Relaxed structures from a DFT study of a Ge dangling bond (backed by two Si and one Ge) near the interface of SiO2 on relaxed Si0.25Ge0.75(001)

They can include metastable forms and reference structures, such as a clean host or a free molecule. Learned potentials proposed many of the starting structures, and made any amorphous part.

A reaction's end (Ge70H5O72Si66, net moment 1 μB), relaxed in r2SCAN:
213
Lattice="11.2212 0 0 0 11.2212 0 0.0683 0.5976 30.4881" pbc="T T T"
O 10.589 5.559 0.102
O 11.15 0.321 0.35
O 3.585 11.128 0.438
Ge 6.686 1.178 0.494
Ge 1.682 7.427 0.475
O 5.384 9.304 0.452
Si 4.806 4.822 0.709
Si 6.69 6.385 0.719
Si 0.984 1.489 0.811
Si 10.095 10.378 0.824
Si 9.645 4.495 0.888
Si 5.895 8.376 1.709
Si 2.775 0.381 1.817
Ge 5.684 2.94 1.923
Ge 2.918 5.82 1.864
Ge 8.355 0.194 2.026
Ge 0.114 8.649 1.954
Ge 11.063 3.04 2.104
Ge 8.323 5.756 2.316
Ge 4.189 1.609 3.324
Ge 1.469 4.412 3.325
Ge 4.312 7.269 3.277
Ge 7.06 9.825 3.315
Ge 1.596 10.03 3.31
Ge 9.876 7.276 3.413
Ge 9.723 1.601 3.514
Ge 7.027 4.197 3.583
Ge 0.052 0.141 4.74
Ge 5.602 0.091 4.683
Si 2.843 3.013 4.748
Si 2.931 8.628 4.74
Ge 0.045 5.79 4.771
Ge 5.583 5.752 4.782
Si 8.492 8.619 4.816
Si 8.452 2.946 4.985
Ge 1.452 1.602 6.125
Ge 1.488 7.229 6.117
Ge 7.077 7.174 6.135
Ge 7.011 1.493 6.185
Si 4.19 4.371 6.165
Si 9.876 4.387 6.198
Si 4.247 9.979 6.152
Si 9.871 9.986 6.163
Ge 2.861 0.165 7.538
Ge 5.604 2.969 7.544
Ge 5.653 8.6 7.535
Ge 0.047 2.989 7.564
Ge 2.836 5.779 7.557
Ge 8.473 5.772 7.571
Ge 0.044 8.602 7.552
Ge 8.48 11.35 7.575
Ge 4.22 1.589 9.002
Ge 9.858 1.581 8.987
Ge 7.065 4.341 8.976
Ge 1.456 4.366 9
Ge 4.239 7.205 8.967
Ge 9.847 7.204 8.995
Ge 1.468 9.981 8.992
Ge 7.075 9.957 8.996
Si 2.864 3.002 10.398
Si 8.486 2.976 10.374
Ge 11.227 5.745 10.392
Ge 5.626 5.763 10.367
Si 2.871 8.594 10.381
Si 8.461 8.594 10.395
Ge 0.042 11.38 10.412
Ge 5.656 11.388 10.388
Ge 1.462 7.162 11.742
Si 4.254 9.976 11.737
Si 9.835 9.97 11.75
Ge 1.473 1.619 11.797
Ge 7.098 1.605 11.776
Si 9.833 4.337 11.769
Si 4.231 4.381 11.762
Ge 7.047 7.188 11.76
Ge 5.682 3.069 13.146
Ge 8.436 5.729 13.138
Ge 11.216 8.538 13.106
Ge 0.031 3.021 13.215
Ge 2.83 5.728 13.191
Ge 5.603 8.592 13.165
Ge 2.937 11.393 13.151
Ge 8.497 11.372 13.178
Ge 1.419 9.979 14.422
Ge 4.362 1.631 14.564
Ge 9.849 1.61 14.624
Ge 9.841 7.089 14.555
Ge 4.156 7.207 14.592
Ge 7.092 9.932 14.57
Ge 1.453 4.363 14.724
Ge 7.021 4.462 14.679
Si 8.506 8.531 15.923
Ge 0.093 11.351 15.94
Si 2.894 2.889 16.026
Si 8.443 3.026 15.987
Ge 5.773 11.391 15.983
Ge 11.244 5.83 16.148
Ge 5.57 5.926 16.11
Si 2.963 8.315 16.389
Ge 3.794 10.434 17.047
Si 2.041 0.883 17.1
Si 10.3 9.53 17.095
Si 7.218 1.567 17.338
Si 0.809 7.861 17.281
Si 4.268 4.312 17.373
Si 7.052 7.391 17.421
Ge 9.908 4.217 17.495
H 3.653 7.507 17.473
H 10.928 3.176 17.981
O 8.416 0.916 18.29
O 7.729 6.274 18.385
Si 5.547 2.689 18.533
O 3.292 5.033 18.524
O 6.491 8.554 18.454
H 4.039 10.237 18.542
O 9.882 9.951 18.635
O 1.845 0.827 18.758
O 0.956 7.748 18.936
O 4.33 1.672 18.965
Si 8.869 5.506 19.234
Si 9.002 11.089 19.376
Si 2.9 1.603 19.716
O 0.886 5.248 19.661
Si 2.36 4.617 19.782
O 9.919 6.612 19.805
O 2.211 3.038 19.9
O 6.22 3.174 19.925
Si 0.299 6.722 19.996
Si 6.652 9.158 19.952
O 7.703 10.38 20.042
O 9.966 0.614 20.465
O 8.144 4.829 20.523
O 5.21 9.687 20.5
Si 6.699 4.267 20.994
O 5.572 5.427 21.041
O 7.147 8.002 20.995
O 3.184 0.973 21.161
O 2.972 5.114 21.183
O 3.951 7.507 21.259
O 0.654 7.172 21.5
Si 4.213 5.977 21.707
Si 4.412 8.982 21.733
Si 10.556 11.462 21.939
O 3.124 9.821 22.207
O 10.051 9.946 22.163
O 0.945 11.451 22.18
O 6.84 3.503 22.397
Si 2.554 11.338 22.367
Si 6.934 7.979 22.605
O 5.528 8.758 22.917
O 9.903 1.237 23.026
Si 0.5 6.912 23.082
O 6.91 6.462 23.152
O 4.228 5.843 23.319
O 11.021 5.49 23.386
O 8.138 8.678 23.379
Si 9.657 9.147 23.499
O 10.745 8.003 23.744
O 3.092 0.652 23.798
O 1.93 7.003 23.813
Si 6.566 3.054 23.917
O 5.18 2.247 24.062
O 7.708 1.998 24.349
Si 9.32 1.956 24.349
O 9.833 3.464 24.345
Si 3.21 6.307 24.493
Si 10.135 4.997 24.646
Si 7.18 5.925 24.663
O 6.578 4.421 24.809
O 9.661 10.093 24.773
Si 4.074 1.383 24.864
O 8.78 5.854 24.852
O 2.799 5.005 25.341
O 3.926 7.389 25.452
O 9.809 1.234 25.715
O 3.177 2.429 25.7
O 6.524 6.996 25.701
O 4.761 11.58 25.933
O 10.985 5.13 26.007
Si 10.224 10.92 25.999
O 0.618 10.79 26.11
Si 3.219 3.873 26.402
Si 5.191 7.595 26.439
O 5.225 9.162 26.869
O 4.661 4.186 27.06
Si 4.514 10.589 27.207
O 9.583 10.299 27.351
O 2.907 10.441 27.369
Si 1.426 11.035 27.5
O 2.191 3.855 27.624
Si 10.741 5.083 27.595
O 1.327 1.386 27.818
O 5.013 6.71 27.785
O 9.237 5.593 27.939
O 10.949 3.568 28.172
Si 5.245 5.158 28.206
O 6.809 4.76 28.324
O 0.59 6.109 28.265
Si 1.186 2.876 28.398
O 5.046 11.177 28.643
Si 10.301 9.757 28.695
O 0.64 10.23 28.668
O 10.34 8.159 28.877
Si 8.078 5.437 29.053
Si 0.187 7.087 29.498
O 4.528 4.959 29.643
H 7.443 2.325 29.739
O 7.541 6.837 29.722
O 9.496 10.399 29.934
O 1.585 2.848 29.956
O 8.675 4.483 30.241
Si 5.109 11.346 30.279
H 2.756 9.046 30.434

A reaction's end (Ge70H5O72Si66, net moment 1 μB), relaxed in r2SCAN:
213
Lattice="11.2212 0 0 0 11.2212 0 0.0683 0.5976 30.4881" pbc="T T T"
O 10.595 5.555 0.104
O 11.148 0.322 0.353
O 3.582 11.131 0.439
Ge 6.685 1.178 0.502
Ge 1.683 7.426 0.482
O 5.378 9.304 0.463
Si 4.805 4.825 0.71
Si 6.69 6.386 0.722
Si 0.979 1.493 0.815
Si 10.092 10.379 0.822
Si 9.646 4.494 0.889
Si 5.891 8.374 1.717
Si 2.771 0.381 1.818
Ge 5.679 2.941 1.925
Ge 2.916 5.817 1.869
Ge 8.353 0.19 2.031
Ge 0.108 8.648 1.955
Ge 11.056 3.038 2.112
Ge 8.32 5.753 2.319
Ge 4.184 1.607 3.326
Ge 1.465 4.409 3.329
Ge 4.308 7.265 3.283
Ge 7.056 9.822 3.321
Ge 1.59 10.028 3.311
Ge 9.871 7.274 3.416
Ge 9.718 1.596 3.52
Ge 7.022 4.195 3.586
Ge 0.046 0.136 4.746
Si 2.922 8.624 4.742
Ge 5.596 11.308 4.686
Si 2.837 3.008 4.753
Ge 5.577 5.746 4.789
Ge 0.038 5.786 4.774
Si 8.486 8.613 4.821
Si 8.444 2.942 4.988
Ge 1.445 1.596 6.131
Ge 1.481 7.223 6.12
Ge 7.071 7.169 6.141
Ge 7.004 1.488 6.188
Si 4.183 4.363 6.172
Si 9.868 4.382 6.2
Si 4.238 9.973 6.153
Si 9.864 9.979 6.17
Ge 2.854 0.157 7.542
Ge 5.641 8.593 7.537
Ge 0.036 2.983 7.567
Ge 5.595 2.958 7.551
Ge 2.826 5.772 7.561
Ge 8.467 5.764 7.576
Ge 0.036 8.593 7.558
Ge 8.469 11.343 7.579
Ge 4.211 1.576 9.01
Ge 9.848 1.573 8.989
Ge 7.057 4.331 8.98
Ge 1.445 4.359 9.004
Ge 4.229 7.195 8.971
Ge 9.839 7.194 9.004
Ge 7.06 9.95 8.998
Ge 1.462 9.971 8.995
Si 2.85 2.991 10.398
Si 8.475 2.966 10.377
Ge 5.615 5.75 10.371
Ge 11.22 5.736 10.404
Si 2.864 8.583 10.388
Si 8.442 8.585 10.393
Ge 0.031 11.37 10.409
Ge 5.643 11.372 10.403
Si 9.818 9.957 11.739
Ge 1.47 1.602 11.794
Ge 7.089 1.595 11.786
Si 9.823 4.322 11.776
Si 4.219 4.364 11.764
Ge 1.457 7.156 11.755
Ge 7.032 7.178 11.763
Si 4.243 9.957 11.758
Ge 8.421 5.717 13.135
Ge 11.191 8.539 13.092
Ge 5.662 3.049 13.156
Ge 11.246 2.996 13.211
Ge 2.831 5.714 13.198
Ge 5.593 8.566 13.19
Ge 2.911 11.379 13.155
Ge 8.492 11.362 13.177
Ge 1.405 9.956 14.438
Ge 9.833 7.079 14.54
Ge 4.342 1.598 14.584
Ge 9.848 1.589 14.633
Ge 4.147 7.178 14.637
Ge 7.1 9.911 14.574
Ge 1.452 4.334 14.714
Ge 6.999 4.456 14.678
Si 8.518 8.517 15.928
Si 2.678 8.579 15.936
Si 2.887 2.874 16.041
Si 8.433 3.017 15.972
Ge 0.085 11.341 15.968
Ge 5.783 11.363 15.996
Ge 11.237 5.803 16.111
Ge 5.567 5.911 16.146
Ge 3.79 10.374 17.026
Si 2.053 0.865 17.111
Si 10.315 9.496 17.119
Si 0.837 7.8 17.245
Si 7.233 1.556 17.338
Si 4.263 4.291 17.392
Si 7.056 7.392 17.424
Ge 9.898 4.204 17.476
H 10.914 3.16 17.962
O 8.444 0.909 18.278
O 7.732 6.286 18.399
O 6.481 8.564 18.44
Si 5.556 2.657 18.546
O 3.29 5.073 18.509
O 9.871 9.919 18.654
O 1.865 0.846 18.77
O 1.045 7.601 18.879
O 4.39 1.574 18.967
Si 8.873 5.494 19.22
Si 9.007 11.082 19.378
Si 2.959 1.57 19.722
O 0.878 5.15 19.687
Si 2.393 4.614 19.782
O 9.945 6.587 19.777
O 2.348 3.034 19.904
O 6.21 3.158 19.943
Si 6.628 9.181 19.936
H 1.23 10.167 19.886
Si 0.326 6.648 19.97
O 7.684 10.402 20.032
H 1.284 9.564 20.311
O 9.979 0.611 20.461
O 8.15 4.815 20.51
O 5.174 9.704 20.466
Si 6.704 4.264 20.993
O 5.582 5.429 21.034
O 7.13 8.027 20.978
O 3.204 0.946 21.173
O 2.979 5.154 21.175
O 3.975 7.525 21.281
O 0.679 7.138 21.465
Si 4.232 5.991 21.711
Si 4.413 9.012 21.735
Si 10.565 11.48 21.945
O 3.119 9.825 22.244
O 10.101 9.95 22.155
O 0.948 11.523 22.241
O 6.85 3.519 22.406
Si 2.556 11.348 22.395
Si 6.94 8.016 22.591
O 5.549 8.819 22.905
O 9.856 1.236 23.015
O 6.902 6.502 23.145
Si 0.521 6.889 23.052
O 4.243 5.832 23.321
O 8.162 8.702 23.347
O 11.045 5.468 23.371
Si 9.688 9.142 23.479
O 10.756 7.977 23.703
O 3.111 0.663 23.817
O 1.946 6.996 23.79
Si 6.565 3.081 23.928
O 5.177 2.279 24.077
O 7.7 2.025 24.375
Si 9.311 1.959 24.351
O 9.848 3.459 24.354
Si 3.223 6.308 24.488
Si 10.146 4.998 24.633
Si 7.189 5.954 24.65
O 6.577 4.455 24.808
O 8.791 5.864 24.813
O 9.706 10.065 24.768
Si 4.084 1.402 24.881
O 2.802 5.016 25.348
O 3.943 7.395 25.437
O 9.804 1.218 25.705
O 3.175 2.438 25.714
O 6.546 7.024 25.698
O 4.778 11.602 25.948
O 10.984 5.149 26
Si 10.239 10.912 25.993
O 0.633 10.804 26.114
Si 3.219 3.884 26.411
Si 5.203 7.608 26.432
O 5.228 9.174 26.864
O 4.665 4.193 27.061
Si 4.524 10.602 27.214
O 9.594 10.29 27.344
O 2.917 10.457 27.375
Si 1.433 11.047 27.507
O 2.194 3.868 27.635
Si 10.74 5.095 27.588
O 1.331 1.397 27.829
O 5.024 6.719 27.775
O 9.236 5.603 27.936
O 10.948 3.577 28.16
Si 5.25 5.169 28.204
O 6.812 4.764 28.325
O 0.59 6.116 28.263
Si 1.184 2.889 28.402
Si 10.307 9.759 28.694
O 0.646 10.235 28.669
O 5.056 11.178 28.652
O 10.344 8.163 28.887
Si 8.08 5.442 29.053
Si 0.19 7.088 29.502
O 4.529 4.975 29.64
H 7.442 2.324 29.746
O 7.542 6.84 29.726
O 9.497 10.408 29.927
O 1.572 2.863 29.963
O 8.679 4.485 30.238
Si 5.109 11.347 30.289
H 2.756 9.046 30.442

A reaction's end (Ge70H5O72Si66, net moment 1 μB), relaxed in r2SCAN:
213
Lattice="11.2212 0 0 0 11.2212 0 0.0683 0.5976 30.4881" pbc="T T T"
O 10.586 5.57 0.1
O 11.145 0.327 0.348
O 3.582 11.133 0.435
Ge 6.682 1.184 0.495
Ge 1.68 7.433 0.476
O 5.381 9.308 0.453
Si 4.804 4.83 0.706
Si 6.691 6.39 0.717
Si 0.979 1.494 0.811
Si 10.089 10.383 0.818
Si 9.646 4.501 0.886
Si 5.891 8.38 1.709
Si 2.77 0.384 1.814
Ge 5.677 2.946 1.921
Ge 2.915 5.824 1.862
Ge 8.351 0.197 2.024
Ge 0.106 8.653 1.95
Ge 11.059 3.044 2.105
Ge 8.319 5.758 2.316
Ge 4.181 1.613 3.321
Ge 1.465 4.416 3.324
Ge 4.307 7.272 3.277
Ge 7.055 9.829 3.315
Ge 1.588 10.033 3.307
Ge 9.869 7.28 3.412
Ge 9.717 1.604 3.512
Ge 7.019 4.201 3.582
Ge 0.044 0.143 4.739
Ge 5.594 0.094 4.681
Si 2.836 3.015 4.748
Si 2.921 8.63 4.737
Ge 0.037 5.793 4.769
Ge 5.575 5.754 4.784
Si 8.485 8.62 4.816
Si 8.443 2.948 4.982
Ge 1.443 1.604 6.125
Ge 1.479 7.231 6.115
Ge 7.069 7.176 6.135
Si 4.237 9.981 6.148
Ge 7.002 1.495 6.183
Si 4.181 4.371 6.166
Si 9.867 4.389 6.195
Si 9.862 9.987 6.164
Ge 2.852 0.165 7.536
Ge 5.593 2.966 7.545
Ge 5.639 8.602 7.531
Ge 0.035 2.991 7.562
Ge 2.824 5.78 7.556
Ge 8.465 5.773 7.57
Ge 0.034 8.601 7.552
Ge 8.468 11.351 7.573
Ge 4.209 1.585 9.004
Ge 9.846 1.582 8.984
Ge 7.055 4.34 8.974
Ge 1.442 4.367 8.999
Ge 4.227 7.205 8.966
Ge 9.837 7.203 8.998
Ge 1.46 9.98 8.989
Ge 7.058 9.958 8.993
Si 2.848 3.001 10.392
Si 8.473 2.975 10.373
Ge 11.218 5.746 10.398
Ge 5.613 5.76 10.364
Si 2.861 8.592 10.382
Si 8.44 8.594 10.387
Ge 0.03 11.38 10.403
Ge 5.641 11.381 10.397
Ge 1.454 7.165 11.749
Si 9.816 9.966 11.731
Ge 1.467 1.612 11.788
Ge 7.086 1.605 11.78
Si 9.821 4.333 11.77
Si 4.217 4.376 11.757
Ge 7.029 7.187 11.758
Si 4.24 9.967 11.752
Ge 5.66 3.062 13.149
Ge 8.418 5.728 13.132
Ge 11.187 8.549 13.086
Ge 2.908 11.389 13.148
Ge 11.244 3.009 13.205
Ge 2.829 5.725 13.193
Ge 5.588 8.575 13.183
Ge 8.491 11.371 13.169
Ge 1.403 9.965 14.431
Ge 9.829 7.092 14.538
Ge 4.336 1.614 14.575
Ge 9.844 1.601 14.624
Ge 4.143 7.19 14.634
Ge 7.098 9.919 14.563
Ge 1.45 4.346 14.709
Ge 6.997 4.467 14.675
Si 8.511 8.528 15.926
Si 2.675 8.592 15.933
Si 2.881 2.885 16.038
Si 8.432 3.026 15.969
Ge 0.082 11.354 15.954
Ge 5.786 11.381 15.977
Ge 11.236 5.815 16.107
Ge 5.563 5.921 16.143
Ge 3.792 10.397 16.999
Si 2.042 0.877 17.111
Si 10.313 9.512 17.104
Si 0.825 7.818 17.24
Si 7.231 1.563 17.333
Si 4.261 4.299 17.388
Si 7.055 7.396 17.425
Ge 9.903 4.211 17.47
H 10.921 3.168 17.952
O 8.44 0.909 18.27
O 7.735 6.283 18.389
Si 5.547 2.657 18.538
O 3.294 5.074 18.514
O 6.484 8.559 18.453
O 9.895 9.934 18.647
O 1.844 0.858 18.767
O 4.367 1.582 18.946
O 0.992 7.644 18.883
Si 8.87 5.488 19.217
Si 9.017 11.087 19.369
H 2.821 9.713 19.48
Si 2.944 1.577 19.716
O 0.884 5.178 19.68
Si 2.392 4.623 19.787
O 9.931 6.579 19.798
H 2.244 9.369 19.797
O 2.337 3.043 19.916
O 6.191 3.144 19.944
Si 6.651 9.174 19.947
Si 0.311 6.666 19.976
O 7.706 10.394 20.029
O 9.981 0.622 20.453
O 8.141 4.795 20.495
O 5.208 9.706 20.494
Si 6.697 4.252 20.987
O 5.581 5.422 21.03
O 7.157 8.018 20.987
O 3.214 0.941 21.16
O 2.977 5.165 21.18
O 3.995 7.526 21.295
O 0.674 7.161 21.466
Si 4.239 5.988 21.717
Si 4.442 9.008 21.755
Si 10.574 11.473 21.928
O 10.066 9.958 22.147
O 0.964 11.453 22.172
O 3.163 9.829 22.283
O 6.849 3.51 22.399
Si 2.572 11.342 22.383
Si 6.963 7.992 22.599
O 5.578 8.8 22.922
O 9.922 1.251 23.013
O 6.912 6.474 23.143
Si 0.532 6.914 23.055
O 4.255 5.821 23.327
O 11.042 5.5 23.375
O 8.185 8.658 23.37
Si 9.695 9.152 23.485
O 10.798 8.021 23.718
O 3.088 0.694 23.806
O 1.965 7.001 23.777
Si 6.581 3.064 23.921
O 5.193 2.264 24.076
O 7.725 2.005 24.343
Si 9.337 1.967 24.337
O 9.846 3.477 24.335
Si 3.23 6.308 24.487
Si 10.151 5.011 24.634
Si 7.196 5.94 24.653
O 6.604 4.433 24.81
O 8.798 5.875 24.829
O 9.692 10.097 24.759
Si 4.081 1.405 24.873
O 2.797 5.022 25.348
O 3.945 7.396 25.439
O 9.828 1.241 25.701
O 3.184 2.448 25.71
O 6.543 7.01 25.694
O 4.764 11.594 25.936
O 10.992 5.144 26
Si 10.243 10.928 25.988
O 0.635 10.802 26.108
Si 3.223 3.892 26.41
Si 5.207 7.608 26.43
O 5.236 9.175 26.858
O 4.668 4.207 27.054
Si 4.522 10.598 27.207
O 9.595 10.308 27.338
O 2.916 10.445 27.374
Si 1.436 11.045 27.502
O 2.2 3.87 27.635
Si 10.745 5.092 27.588
O 1.342 1.397 27.819
O 5.029 6.727 27.779
O 9.24 5.599 27.934
O 10.954 3.574 28.16
Si 5.252 5.175 28.203
O 6.814 4.768 28.324
O 0.591 6.115 28.264
Si 1.191 2.887 28.398
O 5.054 11.182 28.643
Si 10.305 9.767 28.686
O 0.645 10.242 28.666
O 10.344 8.169 28.869
Si 8.083 5.444 29.051
Si 0.187 7.095 29.496
O 4.529 4.977 29.637
H 7.439 2.33 29.74
O 7.545 6.843 29.722
O 9.495 10.409 29.923
O 1.578 2.859 29.959
O 8.68 4.488 30.237
Si 5.108 11.351 30.281
H 2.753 9.053 30.437

A reaction's end (Ge70H5O72Si66, net moment 1 μB), relaxed in r2SCAN under constraints:
213
Lattice="11.2212 0 0 0 11.2212 0 0.0683 0.5976 30.4881" pbc="T T T"
O 10.58 5.566 0.101
O 11.146 0.322 0.351
O 3.582 11.128 0.439
Ge 6.683 1.178 0.499
Ge 1.678 7.426 0.479
O 5.381 9.303 0.458
Si 4.803 4.823 0.709
Si 6.688 6.384 0.72
Si 0.979 1.49 0.812
Si 10.09 10.377 0.821
Si 9.642 4.495 0.888
Si 5.89 8.373 1.713
Si 2.77 0.379 1.817
Ge 5.676 2.939 1.925
Ge 2.914 5.817 1.866
Ge 8.351 0.19 2.029
Ge 0.105 8.647 1.954
Ge 11.058 3.04 2.106
Ge 8.317 5.752 2.319
Ge 4.181 1.606 3.326
Ge 1.464 4.41 3.328
Ge 4.305 7.266 3.28
Ge 7.054 9.823 3.319
Ge 1.587 10.028 3.31
Ge 9.868 7.274 3.415
Ge 9.717 1.599 3.515
Ge 7.019 4.195 3.585
Ge 0.043 0.138 4.743
Si 2.92 8.624 4.74
Ge 5.593 11.308 4.686
Si 2.834 3.008 4.752
Ge 5.574 5.748 4.787
Ge 0.036 5.787 4.772
Si 8.483 8.614 4.82
Si 8.443 2.942 4.986
Ge 1.442 1.597 6.129
Ge 1.478 7.225 6.119
Ge 7.068 7.17 6.139
Ge 7.002 1.489 6.187
Si 4.181 4.365 6.17
Si 9.866 4.383 6.199
Si 4.235 9.974 6.152
Si 9.861 9.981 6.167
Ge 2.85 0.158 7.541
Ge 5.593 2.96 7.549
Ge 5.637 8.594 7.536
Ge 0.033 2.984 7.566
Ge 2.824 5.773 7.559
Ge 8.463 5.766 7.574
Ge 0.033 8.595 7.556
Ge 8.467 11.345 7.577
Ge 4.208 1.578 9.008
Ge 9.845 1.576 8.989
Ge 7.054 4.333 8.98
Ge 1.442 4.361 9.002
Ge 4.227 7.196 8.972
Ge 9.835 7.197 9.001
Ge 1.457 9.974 8.996
Ge 7.056 9.952 8.996
Si 2.847 2.995 10.395
Si 8.472 2.969 10.378
Ge 11.217 5.739 10.4
Ge 5.612 5.752 10.372
Si 2.86 8.585 10.387
Si 8.437 8.587 10.39
Ge 0.026 11.374 10.411
Ge 5.64 11.376 10.4
Si 9.808 9.96 11.737
Ge 1.465 1.609 11.793
Ge 7.085 1.599 11.785
Si 9.82 4.327 11.775
Si 4.215 4.367 11.764
Ge 1.452 7.157 11.752
Ge 7.031 7.18 11.764
Si 4.24 9.961 11.754
Ge 8.421 5.722 13.14
Ge 11.181 8.543 13.084
Ge 2.908 11.385 13.149
Ge 11.242 3.005 13.212
Ge 5.658 3.053 13.156
Ge 2.827 5.717 13.198
Ge 5.59 8.571 13.186
Ge 8.484 11.364 13.18
Ge 1.391 9.957 14.414
Ge 9.831 7.088 14.547
Ge 4.344 1.606 14.575
Ge 9.842 1.598 14.63
Ge 4.141 7.186 14.631
Ge 7.086 9.92 14.578
Ge 1.449 4.34 14.718
Ge 6.996 4.461 14.681
Si 8.51 8.526 15.931
Si 2.663 8.594 15.912
Si 2.888 2.877 16.037
Si 8.428 3.018 15.979
Ge 0.083 11.345 15.95
Ge 5.758 11.365 16
Ge 11.238 5.812 16.122
Ge 5.563 5.922 16.145
Ge 3.765 10.37 17.03
Si 2.041 0.869 17.114
Si 10.315 9.507 17.109
Si 0.837 7.822 17.244
Si 7.223 1.55 17.339
Si 4.267 4.297 17.387
Si 7.058 7.394 17.432
Ge 9.901 4.206 17.481
H 10.922 3.163 17.962
O 8.434 0.902 18.277
O 7.736 6.278 18.394
Si 5.556 2.666 18.544
O 3.298 5.074 18.511
O 6.493 8.557 18.464
H 3.962 10.012 18.501
O 9.894 9.931 18.649
O 1.857 0.837 18.773
O 1.039 7.667 18.89
O 4.374 1.601 18.969
Si 8.883 5.501 19.224
Si 9.02 11.085 19.375
Si 2.941 1.583 19.721
O 0.891 5.199 19.674
Si 2.391 4.624 19.779
O 9.949 6.607 19.769
O 2.308 3.042 19.89
O 6.224 3.168 19.934
Si 0.33 6.69 19.971
Si 6.66 9.17 19.959
H 1.324 9.838 20.016
O 7.714 10.389 20.043
O 9.987 0.621 20.456
O 8.161 4.825 20.518
O 5.219 9.704 20.509
Si 6.715 4.267 20.993
O 5.59 5.43 21.036
O 7.158 8.013 21
O 3.199 0.964 21.174
O 2.988 5.143 21.176
O 3.984 7.52 21.276
O 0.673 7.163 21.472
Si 4.238 5.986 21.711
Si 4.433 8.998 21.75
Si 10.568 11.474 21.936
O 3.141 9.825 22.237
O 10.062 9.958 22.153
O 0.954 11.471 22.21
O 6.855 3.512 22.401
Si 2.564 11.341 22.384
Si 6.953 7.99 22.611
O 5.556 8.781 22.928
O 9.9 1.25 23.013
Si 0.523 6.915 23.059
O 6.915 6.472 23.153
O 4.249 5.833 23.322
O 11.035 5.499 23.379
O 8.169 8.671 23.38
Si 9.684 9.153 23.49
O 10.783 8.018 23.721
O 3.105 0.662 23.811
O 1.955 7.001 23.786
Si 6.578 3.063 23.922
O 5.19 2.26 24.07
Si 9.33 1.966 24.342
O 9.841 3.475 24.336
O 7.718 2.005 24.354
Si 3.225 6.307 24.487
Si 10.147 5.008 24.639
Si 7.192 5.935 24.663
O 6.595 4.43 24.813
O 8.794 5.87 24.843
O 9.687 10.098 24.764
Si 4.087 1.395 24.873
O 2.8 5.013 25.34
O 3.939 7.391 25.445
O 9.829 1.241 25.704
O 3.184 2.438 25.705
O 6.537 7.005 25.703
O 4.774 11.593 25.942
O 10.991 5.137 26.004
Si 10.242 10.928 25.992
O 0.635 10.798 26.109
Si 3.221 3.883 26.405
Si 5.2 7.602 26.437
O 5.233 9.169 26.864
O 4.664 4.199 27.057
Si 4.524 10.595 27.211
O 9.595 10.308 27.343
O 2.917 10.445 27.372
Si 1.436 11.041 27.502
O 2.195 3.863 27.628
Si 10.742 5.086 27.592
O 1.339 1.392 27.82
O 5.02 6.72 27.784
O 9.238 5.594 27.937
O 10.951 3.57 28.165
Si 5.247 5.168 28.206
O 6.81 4.764 28.324
O 0.59 6.109 28.268
Si 1.189 2.882 28.398
O 5.053 11.177 28.649
Si 10.307 9.763 28.689
O 0.647 10.236 28.668
O 10.344 8.165 28.87
Si 8.079 5.439 29.053
Si 0.184 7.09 29.498
O 4.527 4.966 29.64
H 7.44 2.325 29.744
O 7.542 6.838 29.725
O 9.498 10.404 29.927
O 1.579 2.854 29.959
O 8.675 4.482 30.239
Si 5.109 11.346 30.286
H 2.751 9.046 30.44
